Relaxed point defects in Ni3Pt (Pm-3m)

Each is one defect in a periodic cell, named by the atoms that it adds and removes. Nearby atoms may have rearranged, and its site needn't be the most stable one. Unless it was free, the lattice is the bulk crystal's, which may come from another functional.

One Ni vacancy (Ni47Pt16, net moment 45.5 μB), relaxed in r2SCAN:
63
Lattice="-7.2456 -7.2456 0 0 7.2456 7.2456 -7.2456 0 -7.2456" pbc="T T T"
Ni -12.689 -5.434 -7.232
Ni -12.689 -7.232 -5.434
Ni -10.89 -5.434 -5.434
Ni -12.689 -3.636 -5.434
Ni -9.06 -3.616 -5.434
Ni -7.246 -1.794 -5.434
Ni -12.689 -5.434 -3.636
Ni -9.06 -5.434 -3.616
Pt -10.867 -3.624 -3.624
Ni -12.68 -1.819 -3.626
Ni -9.057 -1.804 -3.626
Ni -5.434 -1.804 -3.626
Pt -7.246 0.022 -3.645
Ni -7.246 -5.434 -1.794
Ni -12.68 -3.626 -1.819
Ni -9.057 -3.626 -1.804
Ni -5.434 -3.626 -1.804
Ni -10.868 -1.811 -1.811
Ni -7.246 -1.811 -1.811
Ni -3.623 -1.811 -1.811
Ni -12.68 0.004 -1.804
Ni -9.057 0.004 -1.819
Ni -5.434 0.004 -1.819
Ni -1.811 0.004 -1.804
Ni -7.246 1.811 -1.828
Ni -3.623 1.811 -1.811
Pt -7.246 -3.645 0.022
Ni -12.68 -1.804 0.004
Ni -9.057 -1.819 0.004
Ni -5.434 -1.819 0.004
Ni -1.811 -1.804 0.004
Pt -10.867 0.002 0.002
Pt -7.246 0.004 0.004
Pt -3.624 0.002 0.002
Pt 0 0.022 0.022
Ni -9.06 1.811 -0.007
Ni -5.431 1.811 -0.007
Ni -1.802 1.811 0.013
Pt -10.867 3.621 0.002
Pt -7.246 3.619 0.004
Pt -3.624 3.621 0.002
Ni -7.246 -1.828 1.811
Ni -3.623 -1.811 1.811
Ni -9.06 -0.007 1.811
Ni -5.431 -0.007 1.811
Ni -1.802 0.013 1.811
Ni -7.246 1.811 1.811
Ni -3.601 1.811 1.811
Ni -5.431 3.629 1.811
Ni -1.802 3.609 1.811
Ni -3.623 5.434 1.811
Pt -10.867 0.002 3.621
Pt -7.246 0.004 3.619
Pt -3.624 0.002 3.621
Ni -5.431 1.811 3.629
Ni -1.802 1.811 3.609
Pt -7.246 3.619 3.619
Pt -3.624 3.621 3.621
Pt 0 3.601 3.601
Ni -1.811 5.427 3.619
Ni -3.623 1.811 5.434
Ni -1.811 3.619 5.427
Ni 0 5.434 5.434

One Pt vacancy (Ni48Pt15, net moment 45.4 μB), relaxed in r2SCAN:
63
Lattice="-7.2456 -7.2456 0 0 7.2456 7.2456 -7.2456 0 -7.2456" pbc="T T T"
Ni -7.246 -1.769 -5.477
Ni -5.477 0 -5.477
Ni -10.882 -5.436 -5.436
Ni -12.682 -3.636 -5.436
Ni -9.055 -3.609 -5.436
Ni -10.855 -1.809 -5.436
Pt -7.246 0 -3.656
Ni -12.682 -5.436 -3.636
Ni -9.055 -5.436 -3.609
Pt -10.868 -3.623 -3.623
Pt -7.246 -3.623 -3.623
Ni -12.682 -1.809 -3.609
Ni -9.055 -1.809 -3.636
Pt -3.623 0 -3.623
Ni -7.246 -5.477 -1.769
Ni -10.855 -5.436 -1.809
Ni -12.682 -3.609 -1.809
Ni -9.055 -3.636 -1.809
Ni -10.882 -1.809 -1.809
Ni -7.246 -1.814 -1.814
Ni -9.059 0 -1.814
Ni -5.432 0 -1.814
Ni -1.769 0 -1.769
Ni -7.246 1.814 -1.814
Ni -5.477 -5.477 0
Pt -7.246 -3.656 0
Pt -3.623 -3.623 0
Ni -9.059 -1.814 0
Ni -5.432 -1.814 0
Ni -1.769 -1.769 0
Pt -10.902 0 0
Pt -7.246 0 0
Pt -3.59 0 0
Ni -9.059 1.814 0
Ni -5.432 1.814 0
Ni -1.769 1.769 0
Pt -3.623 3.623 0
Pt -7.246 3.656 0
Ni -5.477 5.477 0
Ni -7.246 -1.814 1.814
Ni -9.059 0 1.814
Ni -5.432 0 1.814
Ni -1.769 0 1.769
Ni -7.246 1.814 1.814
Ni -3.609 1.809 1.809
Ni 0 1.769 1.769
Ni -5.436 3.636 1.809
Ni -1.809 3.609 1.809
Ni -3.636 5.436 1.809
Pt -3.623 0 3.623
Ni -5.436 1.809 3.636
Ni -1.809 1.809 3.609
Pt -3.623 3.623 3.623
Pt 0 3.623 3.623
Ni -5.436 5.436 3.609
Ni -1.809 5.436 3.636
Pt -7.246 0 3.656
Ni -3.636 1.809 5.436
Ni -5.436 3.609 5.436
Ni -1.809 3.636 5.436
Ni -3.609 5.436 5.436
Ni -5.477 0 5.477
Ni 0 5.477 5.477
